Relaxed surfaces of Zr2Te (Pnma)

Miller indices refer to the conventional cell with roughly a = 20.0 Å, b = 3.9 Å, c = 10.7 Å. A slab's termination, or an adsorbate's site, needn't be the most stable one. Unless it was free, the lattice is the bulk crystal's, which may come from another functional.

A (100) slab with N added as an adsorbate (NTe24Zr48), relaxed in r2SCAN with the first 58 atoms held:
73
Lattice="7.7255 0 0 0 10.7224 0 0 0 34.6062" pbc="T T F"
Te 2.897 0.488 6.215
Te 6.76 0.488 6.215
Zr 0.966 2.687 6.881
Zr 4.828 2.687 6.881
Zr 2.897 4.892 8.046
Zr 6.76 4.892 8.046
Te 2.897 7.732 8.195
Te 6.76 7.732 8.195
Zr 0.966 9.981 8.174
Zr 4.828 9.981 8.174
Zr 2.897 1.566 9.054
Zr 6.76 1.566 9.054
Te 0.966 3.629 9.694
Te 4.828 3.629 9.694
Zr 0.966 6.606 10.257
Zr 4.828 6.606 10.257
Zr 2.897 9.528 10.66
Zr 6.76 9.528 10.66
Zr 0.966 1.111 11.409
Zr 4.828 1.111 11.409
Zr 2.897 4.145 11.766
Zr 6.76 4.145 11.766
Te 2.897 7.072 12.436
Te 6.76 7.072 12.436
Zr 0.966 9.126 13.113
Zr 4.828 9.126 13.113
Te 0.966 2.991 13.695
Te 4.828 2.991 13.695
Zr 2.897 0.816 13.992
Zr 6.76 0.816 13.992
Zr 0.966 5.821 14.197
Zr 4.828 5.821 14.197
Zr 2.897 8.008 15.505
Zr 6.76 8.008 15.505
Te 0.966 10.311 15.85
Te 4.828 10.311 15.85
Te 2.897 4.95 16.256
Te 6.76 4.95 16.256
Zr 0.966 2.647 16.602
Zr 4.828 2.647 16.602
Zr 2.897 0.46 17.909
Zr 6.76 0.46 17.909
Zr 0.966 6.178 18.114
Zr 4.828 6.178 18.114
Te 2.897 8.352 18.411
Te 6.76 8.352 18.411
Zr 2.897 3.765 18.993
Zr 6.76 3.765 18.993
Te 0.966 1.711 19.67
Te 4.828 1.711 19.67
Zr 0.966 9.506 20.34
Zr 4.828 9.506 20.34
Zr 2.897 6.473 20.697
Zr 6.76 6.473 20.697
Zr 0.966 4.167 21.447
Zr 4.828 4.167 21.447
Zr 2.897 1.245 21.849
Zr 6.76 1.245 21.849
Te 2.897 8.925 22.336
Te 6.76 9.053 22.519
Zr 0.962 6.953 23.13
Zr 4.832 6.952 23.131
Te 0.958 2.319 23.905
Te 4.836 2.319 23.905
Zr 2.897 4.584 23.923
Zr 6.76 4.562 23.899
Zr 1.189 10.195 24.255
Zr 4.605 10.195 24.255
Zr 6.76 7.938 25.281
N 2.897 9.858 25.38
Zr 2.897 7.848 25.495
Te 0.919 5.686 25.925
Te 4.875 5.686 25.925

A (100) slab with N added as an adsorbate (NTe24Zr48), relaxed in r2SCAN with the first 36 atoms held:
73
Lattice="7.7255 0 0 0 10.7224 0 0 0 34.6062" pbc="T T F"
Te 2.897 0.488 6.215
Te 6.76 0.488 6.215
Zr 0.966 2.687 6.881
Zr 4.828 2.687 6.881
Zr 2.897 4.892 8.046
Zr 6.76 4.892 8.046
Te 2.897 7.732 8.195
Te 6.76 7.732 8.195
Zr 0.966 9.981 8.174
Zr 4.828 9.981 8.174
Zr 2.897 1.566 9.054
Zr 6.76 1.566 9.054
Te 0.966 3.629 9.694
Te 4.828 3.629 9.694
Zr 0.966 6.606 10.257
Zr 4.828 6.606 10.257
Zr 2.897 9.528 10.66
Zr 6.76 9.528 10.66
Zr 0.966 1.111 11.409
Zr 4.828 1.111 11.409
Zr 2.897 4.145 11.766
Zr 6.76 4.145 11.766
Te 2.897 7.072 12.436
Te 6.76 7.072 12.436
Zr 0.966 9.126 13.113
Zr 4.828 9.126 13.113
Te 0.966 2.991 13.695
Te 4.828 2.991 13.695
Zr 2.897 0.816 13.992
Zr 6.76 0.816 13.992
Zr 0.966 5.821 14.197
Zr 4.828 5.821 14.197
Zr 2.897 8.008 15.505
Zr 6.76 8.008 15.505
Te 0.966 10.311 15.85
Te 4.828 10.311 15.85
Te 2.897 4.961 16.262
Te 6.76 4.96 16.264
Zr 0.968 2.654 16.601
Zr 4.826 2.654 16.601
Zr 6.76 0.449 17.903
Zr 2.897 0.454 17.906
Zr 0.97 6.18 18.141
Zr 4.824 6.18 18.141
Te 2.897 8.35 18.409
Te 6.76 8.348 18.423
Zr 2.897 3.773 18.993
Zr 6.76 3.773 18.994
Te 0.959 1.723 19.636
Te 4.835 1.723 19.636
Zr 1.013 9.533 20.321
Zr 4.781 9.533 20.321
Zr 6.76 6.46 20.733
Zr 2.897 6.538 20.753
Zr 0.967 4.154 21.425
Zr 4.827 4.154 21.425
Zr 6.76 1.218 21.8
Zr 2.897 1.29 21.756
Te 6.76 8.955 22.307
Te 2.897 9.094 22.54
Zr 0.968 6.991 23.148
Zr 4.826 6.991 23.148
Te 0.972 2.318 23.863
Te 4.822 2.318 23.863
Zr 2.897 4.572 23.878
Zr 6.76 4.586 23.9
Zr 0.735 10.203 24.268
Zr 5.059 10.203 24.268
Zr 2.897 7.945 25.302
N 6.76 9.861 25.385
Zr 6.76 7.845 25.507
Te 1.013 5.677 25.914
Te 4.782 5.677 25.914

A (100) slab with N added as an adsorbate (NTe24Zr48), relaxed in r2SCAN with the first 36 atoms held:
73
Lattice="7.7255 0 0 0 10.7224 0 0 0 34.6062" pbc="T T F"
Te 2.897 0.488 6.215
Te 6.76 0.488 6.215
Zr 0.966 2.687 6.881
Zr 4.828 2.687 6.881
Zr 2.897 4.892 8.046
Zr 6.76 4.892 8.046
Te 2.897 7.732 8.195
Te 6.76 7.732 8.195
Zr 0.966 9.981 8.174
Zr 4.828 9.981 8.174
Zr 2.897 1.566 9.054
Zr 6.76 1.566 9.054
Te 0.966 3.629 9.694
Te 4.828 3.629 9.694
Zr 0.966 6.606 10.257
Zr 4.828 6.606 10.257
Zr 2.897 9.528 10.66
Zr 6.76 9.528 10.66
Zr 0.966 1.111 11.409
Zr 4.828 1.111 11.409
Zr 2.897 4.145 11.766
Zr 6.76 4.145 11.766
Te 2.897 7.072 12.436
Te 6.76 7.072 12.436
Zr 0.966 9.126 13.113
Zr 4.828 9.126 13.113
Te 0.966 2.991 13.695
Te 4.828 2.991 13.695
Zr 2.897 0.816 13.992
Zr 6.76 0.816 13.992
Zr 0.966 5.821 14.197
Zr 4.828 5.821 14.197
Zr 2.897 8.008 15.505
Zr 6.76 8.008 15.505
Te 0.966 10.311 15.85
Te 4.828 10.311 15.85
Te 2.899 4.96 16.263
Te 6.758 4.96 16.263
Zr 0.966 2.65 16.589
Zr 4.828 2.657 16.597
Zr 2.901 0.449 17.904
Zr 6.756 0.449 17.904
Zr 0.966 6.174 18.138
Zr 4.828 6.179 18.148
Te 2.894 8.344 18.416
Te 6.763 8.344 18.416
Zr 2.886 3.763 18.985
Zr 6.771 3.763 18.985
Te 0.966 1.709 19.639
Te 4.828 1.727 19.636
Zr 4.828 9.527 20.321
Zr 0.966 9.51 20.355
Zr 2.842 6.514 20.758
Zr 6.814 6.514 20.758
Zr 0.966 4.146 21.393
Zr 4.828 4.201 21.413
Zr 2.904 1.253 21.776
Zr 6.753 1.253 21.776
Te 2.929 9.016 22.415
Te 6.728 9.016 22.415
Zr 4.828 6.932 23.09
Zr 0.966 7.057 23.274
Te 0.966 2.356 23.825
Te 4.828 2.359 23.855
Zr 2.892 4.607 23.897
Zr 6.765 4.607 23.897
Zr 0.966 10.276 24.023
Zr 4.828 10.239 24.104
N 0.966 8.611 25.252
Zr 2.931 7.987 25.386
Zr 6.726 7.987 25.386
Te 0.966 5.51 25.94
Te 4.828 5.722 25.911
